Relaxed structures: amorphous In51Sn42Ga7 oxide

A learned potential made each cell by melting and quenching, and DFT then relaxed it at 0 K.

A cell of the glass, with its volume free (Ga3In19O63Sn15), relaxed in r2SCAN+rVV10:
100
Lattice="10.9114 0 0 0 10.9114 0 0 0 10.9114" pbc="T T T"
In 3.51 0.468 0.339
O 6.77 3.682 0.311
In 4.786 4.564 0.66
Sn 9.401 10.365 0.724
In 6.312 1.728 0.901
O 3.574 9.004 0.903
O 4.155 2.314 1.235
O 2.45 4.946 1.22
O 0.858 7.318 1.221
Ga 5.564 9.058 1.24
O 1.807 0 1.409
In 7.867 7.054 1.448
O 7.964 9.17 1.61
O 9.002 5.207 1.658
O 1.032 2.529 1.858
O 5.756 7.369 1.942
O 5.484 10.773 1.931
Sn 1.71 8.97 1.973
O 9.568 1.039 2.186
O 10.614 9.661 2.315
In 2.868 3.275 2.641
O 7.032 2.377 2.789
O 4.759 4.456 2.763
In 1.421 6.057 2.8
Sn 0.636 0.799 2.908
O 2.661 7.708 3.225
O 8.042 7.203 3.499
In 8.887 9.08 3.636
In 8.996 5.305 3.781
Ga 5.776 10.771 3.79
Sn 8.584 1.66 3.902
O 1.686 10.019 3.904
O 9.725 3.37 4.032
O 10.731 6.559 4.008
In 5.648 6.97 3.952
O 2.013 1.874 4.118
O 1.836 4.525 4.137
O 7.618 10.74 4.144
Sn 5.873 3.377 4.151
O 4.937 1.398 4.341
O 4.91 9.214 4.372
O 6.817 5.154 4.457
O 10.472 0.93 4.724
Sn 3.05 8.728 4.946
O 4.136 3.65 5.194
O 3.906 6.756 5.263
O 7.353 2.511 5.354
In 0.329 3.087 5.397
O 9.86 8.885 5.419
Sn 3.398 1.741 5.595
O 6.708 7.594 5.669
Sn 2.828 5.124 5.817
In 0.514 10.232 5.822
O 9.103 5.681 6.039
Sn 10.684 7.08 5.977
O 1.531 8.265 6.151
O 2.852 10.713 6.169
Ga 7.293 5.862 6.297
O 0.808 5.315 6.5
O 2.013 2.916 6.658
O 6.103 4.553 6.999
O 10.017 2.744 7.148
Sn 6.228 8.477 7.341
O 4.279 1.97 7.434
In 7.54 2.998 7.352
O 5.508 10.306 7.599
O 3.413 5.102 7.7
O 0.22 10.684 7.79
O 10.401 7.557 7.904
O 6.994 6.702 8.049
O 4.527 7.626 8.032
In 3.629 0.152 8.15
O 7.787 1.157 8.213
In 10.451 4.554 8.184
O 7.799 9.215 8.402
Sn 3.051 3.247 8.539
Sn 5.237 5.606 8.543
In 9.817 1.184 8.639
O 8.324 4.432 8.609
In 0.636 9.046 9.052
In 8.774 7.424 9.203
Sn 6.719 10.699 9.283
O 1.364 4.042 9.413
O 1.968 7.425 9.501
O 2.741 9.858 9.479
O 2.469 1.63 9.648
O 4.685 3.869 9.554
Sn 3.81 8.143 9.907
O 5.189 0.849 10.042
O 10.178 5.72 9.958
O 9.788 2.919 10.139
O 5.714 9.047 10.284
O 10.731 0.415 10.403
O 4.597 6.322 10.364
O 9.887 8.822 10.375
O 7.572 6.321 10.513
In 1.257 5.866 10.607
Sn 8.553 4.474 10.685
In 0.753 2.327 10.774
O 7.793 0.447 10.868

A cell of the glass, with its volume free (Ga2In18O62Sn16), relaxed in r2SCAN+rVV10:
98
Lattice="10.8505 0 0 0 10.8505 0 0 0 10.8505" pbc="T T T"
O 10.13 1.657 0.042
Sn 8.114 8.916 0.001
O 0.194 4.959 0.142
O 1.318 7.871 0.133
Sn 3.38 1.615 0.242
O 4.098 8.555 0.437
O 2.09 0.055 0.725
Sn 3.862 4.625 0.875
O 9.038 7.351 0.893
O 5.273 6.09 0.968
O 2.401 3.181 1.073
O 8.024 4.604 1.175
In 5.308 10.173 1.281
In 8.688 2.686 1.406
O 9.819 9.958 1.597
In 0.363 0.664 1.707
O 7.051 9.2 1.679
O 4.582 1.177 1.85
In 0.828 4.301 2.052
In 3.438 7.561 2.084
In 10.713 7.93 2.148
O 2.634 5.634 2.223
O 7.524 1.286 2.344
O 10.544 2.581 2.451
In 6.668 5.542 2.504
O 4.725 3.967 2.653
O 1.744 8.437 2.924
In 8.316 10.277 3.04
O 4.557 9.199 3.052
In 5.823 2.182 3.208
O 10.77 5.795 3.283
O 1.105 0.231 3.665
O 4.685 6.653 3.696
O 7.1 3.959 3.828
O 7.283 7.073 3.764
O 1.964 3.821 3.941
O 9.621 8.561 3.955
Sn 3.61 5.03 4.054
In 2.903 9.806 4.218
O 6.762 10.087 4.409
Sn 5.8 8.26 4.485
O 3.632 0.893 4.718
In 1.762 1.92 4.788
O 9.117 0.366 5.022
Sn 0.555 5.075 5.039
In 0.009 9.751 5.159
O 6.1 1.963 5.267
In 8.638 7.201 5.388
O 0.108 3.185 5.563
O 4.604 4.279 5.583
O 2.34 5.844 5.618
O 4.302 8.707 5.699
Sn 6.601 3.895 5.784
O 1.782 8.944 5.797
O 0.682 0.659 6.244
O 10.086 5.929 6.235
O 7.048 8.278 6.239
Sn 7.715 10.17 6.24
Sn 9.757 1.794 6.399
Sn 4.609 1.332 6.467
O 7.434 5.594 6.509
O 8.398 3.23 6.563
O 2.771 2.499 6.744
O 9.636 8.945 6.751
Sn 3.032 7.817 6.951
O 6.028 10.828 7.121
In 3.227 4.463 7.345
Ga 8.962 4.888 7.331
O 8.496 0.641 7.548
O 3.539 0.15 7.645
O 5.528 3.057 7.646
O 4.173 6.258 7.681
Sn 1.739 0.911 7.963
O 1.396 7.551 8.089
O 10.599 1.772 8.304
O 1.369 4.672 8.381
Ga 10.586 8.609 8.37
O 3.841 8.584 8.744
In 5.546 9.904 8.857
O 1.179 10.04 8.883
O 9.327 4.267 8.978
O 10.057 6.932 9.143
Sn 6.367 3.461 9.399
Sn 8.916 0.78 9.496
O 2.156 2.081 9.53
O 6.726 5.374 9.469
In 0.34 3.279 9.637
O 6.62 8.188 9.635
O 9.525 9.658 9.583
Sn 1.171 6.277 9.654
In 5.036 6.801 9.661
O 4.32 0.039 10.247
O 7.761 2.368 10.168
O 3.15 5.763 10.207
Sn 2.542 9.361 10.238
O 7.214 10.674 10.183
In 8.804 5.714 10.417
O 4.753 3.171 10.559

A cell of the glass, with its volume free (Ga3In19O63Sn15), relaxed in r2SCAN+rVV10:
100
Lattice="10.9503 0 0 0 10.9503 0 0 0 10.9503" pbc="T T T"
O 6.922 1.654 0.017
O 1.064 8.259 0.327
In 7.942 8.685 0.27
O 1.464 1.364 0.417
In 3.017 5.736 0.648
O 4.753 7.035 0.675
In 0.602 10.401 0.68
O 9.236 7.168 0.795
Sn 4.956 9.045 0.949
In 3.364 1.791 0.983
In 0.656 3.228 1.035
O 9.556 0.305 1.262
O 4.692 0.18 1.616
O 6.866 5.403 1.569
Ga 6.22 1.315 1.689
O 2.797 3.721 1.727
O 10.942 5.121 1.848
In 8.913 5.398 1.91
O 6.73 9.013 2.092
O 5.289 2.779 2.45
O 8.3 3.27 2.354
O 2.481 6.341 2.509
O 1.305 10.227 2.64
O 4.035 8.678 2.708
O 0.106 2.404 2.861
O 7.348 0.703 3.018
Sn 9.249 1.57 2.984
O 2.906 1.545 3.241
In 6.606 4.201 3.281
In 3.413 10.484 3.353
Sn 3.616 3.409 3.617
Sn 0.906 5.775 3.59
O 10.487 7.253 3.552
O 8.211 5.623 3.922
O 8.919 9.133 3.919
In 3.764 7.074 3.981
Sn 7.049 9.865 3.996
O 4.782 5.17 4.12
In 0.193 9.239 4.149
In 1.13 1.246 4.279
O 10.25 0.277 4.399
O 2.083 4.276 4.538
O 8.934 2.392 4.828
O 5.043 10.551 4.813
O 10.65 4.772 4.853
O 1.814 7.129 4.94
Sn 8.929 7.363 4.9
O 6.943 8.033 5.007
O 2.137 10.208 5.083
O 4.402 2.751 5.367
O 6.843 3.712 5.506
Sn 8.802 4.271 5.457
O 7.458 0.061 5.771
O 4.401 7.894 5.782
In 5.808 1.35 5.948
Ga 0.852 3.898 6.067
O 10.51 8.237 6.133
O 1.18 2.078 6.158
In 5.115 4.651 6.235
In 9.246 1.049 6.337
O 8.769 6.024 6.44
Sn 3.538 9.633 6.421
Ga 1.094 7.192 6.698
Sn 6.229 8.051 6.85
O 9.936 3.498 6.973
O 1.322 5.373 7.155
O 10.623 10.786 7.218
O 6.089 6.16 7.368
O 2.252 8.474 7.492
O 5.25 9.537 7.617
O 3.311 0.249 7.663
O 8.128 8.299 7.681
O 4.148 3.964 7.937
In 1.397 0.931 8.043
O 5.984 1.551 8.035
Sn 9.919 9.176 8.129
In 8.054 6.108 8.399
O 8.998 1.66 8.577
O 1.107 2.895 8.746
O 0.107 7.64 8.725
In 2.41 4.711 8.804
Sn 10.102 3.377 8.952
In 4.949 10.872 9.208
Sn 5.436 3.064 9.261
O 6.939 4.385 9.425
O 9.664 5.26 9.418
Sn 2.08 8.54 9.534
O 0.955 10.286 9.457
O 2.822 6.661 9.615
O 7.094 7.16 9.936
O 9.109 9.954 9.902
O 4.238 1.715 10.088
O 3.595 9.582 10.413
Sn 8.741 1.003 10.467
O 6.264 9.824 10.544
O 4.506 4.456 10.589
O 1.283 4.828 10.608
In 10.894 6.543 10.673
O 9.849 2.728 10.836
Sn 6.045 5.735 10.786

A cell of the glass, with its volume free (Ga3In19O65Sn16), relaxed in r2SCAN+rVV10:
103
Lattice="11.0411 0 0 0 11.0411 0 0 0 11.0411" pbc="T T T"
Sn 9.776 6.265 0.023
Sn 8.965 2.664 0.065
In 1.723 3.534 0.102
Sn 5.546 2.862 0.169
Sn 0.305 0.686 0.463
O 2.861 5.334 0.545
O 6.048 8.855 0.582
In 4.808 6.189 0.748
O 0.331 9.729 0.658
O 7.739 6.397 0.756
Ga 5.248 10.549 0.999
O 9.38 4.402 1.113
O 1.938 1.579 1.161
Ga 7.514 8.14 1.385
O 9.732 1.431 1.492
O 7.235 3.082 1.47
O 8.921 9.227 1.718
O 4.626 2.457 1.867
O 10.305 6.695 1.908
O 0.959 4.16 1.968
Ga 7.588 4.923 1.988
O 6.581 0.124 2.402
O 5.817 5.366 2.407
Sn 10.767 8.646 2.378
O 1.607 8.012 2.55
In 2.215 5.758 2.638
O 4.288 10.067 2.634
In 8.8 0.101 2.741
O 3.917 7.024 2.758
In 2.847 2.195 2.971
Sn 10.389 4.762 2.972
O 6.778 8 3.147
O 10.857 10.563 3.097
In 6.231 2.091 3.291
O 8.515 5.19 3.595
Sn 3.034 8.75 3.684
O 2.89 4.125 3.927
Sn 5.962 9.856 3.895
Sn 5.516 6.63 4.001
O 0.681 5.727 4.14
O 8.122 1.541 4.34
O 8.037 9.884 4.266
O 4.431 1.816 4.426
O 10.304 8.094 4.356
O 1.585 1.761 4.526
O 10.369 3.432 4.498
O 6.457 3.728 4.588
O 4.749 8.502 4.798
In 0.649 0.026 4.896
O 2.553 10.223 4.978
In 8.408 7.878 5.148
In 8.426 3.582 5.25
In 4.517 3.862 5.285
In 1.253 3.519 5.518
O 4.334 5.926 5.487
O 2.063 7.737 5.468
O 5.989 11.038 5.539
O 6.81 6.64 5.579
Sn 0.288 6.913 5.722
Sn 8.066 0.083 5.888
O 10.107 0.187 6.119
In 4.24 0.944 6.327
O 3.271 2.971 6.734
O 0.747 5.21 6.74
O 7.793 9.228 6.65
O 9.683 7.216 6.862
In 2.874 8.954 6.927
O 8.927 4.186 7.175
Sn 5.38 6.527 7.164
O 0.284 2.509 7.444
O 5.832 4.49 7.399
O 8.081 1.285 7.452
O 2.923 10.938 7.521
O 4.749 8.383 7.617
In 10.324 0.807 8.2
Sn 10.77 4.253 8.181
O 5.185 1.404 8.29
O 3.692 5.81 8.257
Sn 8.454 8.487 8.353
O 10.044 9.764 8.398
In 4.126 3.787 8.483
O 6.993 6.883 8.496
O 1.774 8.084 8.506
In 7.504 4.765 8.638
Sn 7.026 0.85 9.111
O 7.021 9.852 9.132
O 1.411 4.623 9.33
In 3.151 0.678 9.428
O 1.021 0.231 9.627
O 9.458 4.92 9.59
In 5.234 8.846 9.61
Sn 2.36 6.457 9.661
O 7.343 2.964 9.812
In 0.305 8.949 9.761
O 8.963 0.931 9.954
O 9.247 7.924 10.095
O 3.547 2.649 10.154
O 5.464 4.678 10.405
O 10.934 2.576 10.495
O 3.939 7.465 10.465
O 0.62 6.954 10.597
O 4.034 10.312 10.601
O 6.084 0.938 10.955

A cell of the glass, with its volume free (Ga2In20O65Sn16), relaxed in r2SCAN+rVV10:
103
Lattice="10.9907 0 0 0 10.9907 0 0 0 10.9907" pbc="T T T"
O 5.3 6.735 0.086
O 1.471 9.194 0.136
O 1.063 3.847 0.242
O 4.275 3.907 0.734
In 9.81 4.459 0.727
O 10.081 6.585 0.684
Sn 5.542 8.623 0.786
Sn 5.988 5.029 0.851
O 8.179 0.352 0.969
O 7.58 8.607 1.077
In 4.835 1.793 1.185
Sn 2.59 4.78 1.19
In 0.813 7.615 1.19
In 9.991 1.376 1.324
Sn 1.998 10.821 1.257
O 7.921 5.274 1.671
O 5.561 10.636 1.683
O 6.513 2.992 1.766
O 0.551 0.474 2.418
O 10.198 3.2 2.422
O 1.948 6.372 2.391
In 8.89 7.227 2.398
O 3.346 1.113 2.628
O 10.609 8.546 2.67
O 5.469 5.547 2.793
O 4.891 8.308 2.773
O 2.414 9.475 2.835
O 2.4 3.818 2.928
In 7.455 10.544 2.866
O 9.07 0.836 3.316
Sn 6.895 4.145 3.404
In 4.274 10.388 3.484
O 9.988 5.848 3.664
O 7.78 8.534 3.704
In 0.786 4.874 3.759
In 2.626 7.692 3.976
In 0.155 10.032 4.028
Sn 6.003 7.325 4.15
In 2.391 2.134 4.296
O 7.423 5.952 4.294
Sn 9.897 2.24 4.414
O 6.064 10.532 4.467
O 5.797 3.18 4.742
O 8.443 3.605 4.71
O 0.579 3.135 4.802
O 1.124 0.584 5.133
O 1.752 6.157 5.132
O 4.269 7.046 5.084
O 9.526 10.231 5.372
O 3.7 0.179 5.496
Sn 9.02 5.612 5.469
Ga 8.395 8.783 5.615
O 1.512 8.876 5.566
O 2.997 3.425 5.893
O 9.626 7.466 5.932
O 6.7 7.99 5.987
Ga 5.588 0.257 6.155
O 7.39 1.003 6.189
In 3.523 5.492 6.229
O 9.802 1.989 6.447
Sn 6.843 3.009 6.427
O 10.569 5.143 6.638
In 0.624 7.148 6.666
Sn 2.032 10.62 6.678
O 7.656 4.931 6.834
Sn 9.077 0.267 7.153
O 5.358 1.81 7.292
O 5.039 4.419 7.301
O 8.21 9.453 7.485
Sn 3.707 2.816 7.627
O 5.192 10.067 7.563
O 0.09 10.742 7.745
O 2.333 6.239 7.846
In 9.838 3.616 7.871
Sn 6.445 8.539 7.953
O 2.821 1.013 8.134
O 7.893 2.889 8.185
O 4.999 7.144 8.212
O 0.731 3.095 8.386
O 2.407 9.468 8.429
In 6.377 5.487 8.494
O 0.264 7.786 8.644
O 7.629 7.111 8.881
O 8.448 0.525 9.189
In 1.32 4.954 9.222
O 3.108 3.59 9.327
In 3.289 7.576 9.344
Sn 0.527 9.715 9.396
In 4.378 10.839 9.372
O 10.112 5.053 9.51
In 9.537 7.043 9.566
In 1.66 2.057 9.875
O 6.348 9.461 9.867
Sn 7.46 2.24 9.994
O 6.717 4.238 10.14
O 5.7 1.383 10.259
O 9.802 9.068 10.308
Sn 8.12 10.012 10.531
O 0.486 0.524 10.683
O 2.194 6.301 10.72
O 3.962 9.14 10.657
O 9.198 2.686 10.817
O 3.172 0.874 10.971

A cell of the glass, with its volume free (Ga3In19O65Sn16), relaxed in r2SCAN+rVV10:
103
Lattice="10.9701 0 0 0 10.9701 0 0 0 10.9701" pbc="T T T"
O 6.32 7.634 0.025
In 2.557 7.639 0.526
In 5.078 3.086 0.596
O 3.774 9.491 0.639
In 2.868 0.473 0.842
In 10.792 1.474 0.846
O 0.828 8.67 0.838
Sn 8.061 10.918 0.849
O 0.741 5.883 0.93
O 3.397 5.826 0.974
O 8.807 4.39 1.123
O 8.622 8.95 1.051
O 5.811 4.959 1.409
Sn 1.883 4.288 1.574
O 3.327 2.871 1.753
Sn 9.851 6.134 1.76
Sn 7.043 8.107 1.948
O 8.948 1.275 1.976
O 1.104 0.059 2.121
O 6.346 10.183 2.079
O 0.578 2.838 2.244
O 6.174 2.284 2.251
O 5.143 7.735 2.378
Ga 4.405 9.499 2.521
In 7.282 4.064 2.674
Ga 0.696 9.089 2.68
O 3.65 0.332 2.817
O 8.033 6.444 2.768
In 4.397 5.888 2.92
O 10.485 7.636 3.143
O 2.554 8.52 3.074
O 10.412 5.028 3.291
O 2.427 5.209 3.337
In 4.558 2.275 3.524
O 7.81 8.865 3.751
Sn 1.814 0.543 3.999
In 10.3 3.064 4.017
O 5.289 4.29 4.1
In 6.696 10.548 4.263
O 8.237 3.414 4.375
O 4.819 9.481 4.382
O 0.546 9.877 4.353
O 2.821 2.21 4.644
In 0.907 5.857 4.581
Sn 8.893 7.495 4.618
O 8.314 0.657 5.039
O 0.305 1.462 5.036
O 4.499 6.808 5.004
Sn 3.085 8.599 5.081
O 5.636 1.349 5.192
O 0.591 4.027 5.498
O 2.694 10.567 5.605
In 10.117 10.776 5.64
O 10.054 6.239 5.689
O 7.323 6.7 5.759
O 1.594 7.433 5.903
Sn 7.407 2.216 5.955
Sn 5.065 4.992 5.975
O 9.604 8.788 6.14
Sn 2.056 3.026 6.313
O 6.541 9.813 6.295
O 3.17 4.698 6.539
Sn 5.843 7.917 6.546
In 4.414 0.214 6.645
O 9.146 2.983 6.736
O 6.662 3.983 6.656
In 8.573 5.048 6.848
O 3.91 8.556 6.947
Sn 10.79 7.554 7.314
O 3.416 2.018 7.522
O 5.132 6.214 7.567
O 9.769 0.342 7.653
O 6.96 1.273 7.776
In 3.018 6.696 7.753
In 7.802 10.27 8.001
O 1.029 2.715 8.063
O 1.079 6.021 8.09
O 9.21 6.568 8.07
Sn 10.097 2.194 8.324
O 6.471 8.378 8.412
O 4.799 10.73 8.589
O 9.64 4.234 8.93
O 0.641 8.513 8.89
O 8.903 8.962 9.09
Ga 5.862 1.141 9.365
Sn 2.695 2.577 9.432
In 7.854 7.205 9.527
O 7.03 5.269 9.644
O 3.703 7.391 9.697
O 4.151 4.017 9.786
In 0.198 5.378 9.823
In 5.115 9.121 9.885
O 9.412 2.111 10.203
O 6.846 10.693 10.218
Sn 8.201 3.778 10.3
O 1.536 1.19 10.429
O 4.232 1.45 10.446
O 6.694 2.517 10.356
In 5.083 5.826 10.424
Sn 10.349 8.915 10.42
O 1.478 3.848 10.539
O 9.673 6.854 10.78
O 9.953 10.768 10.89
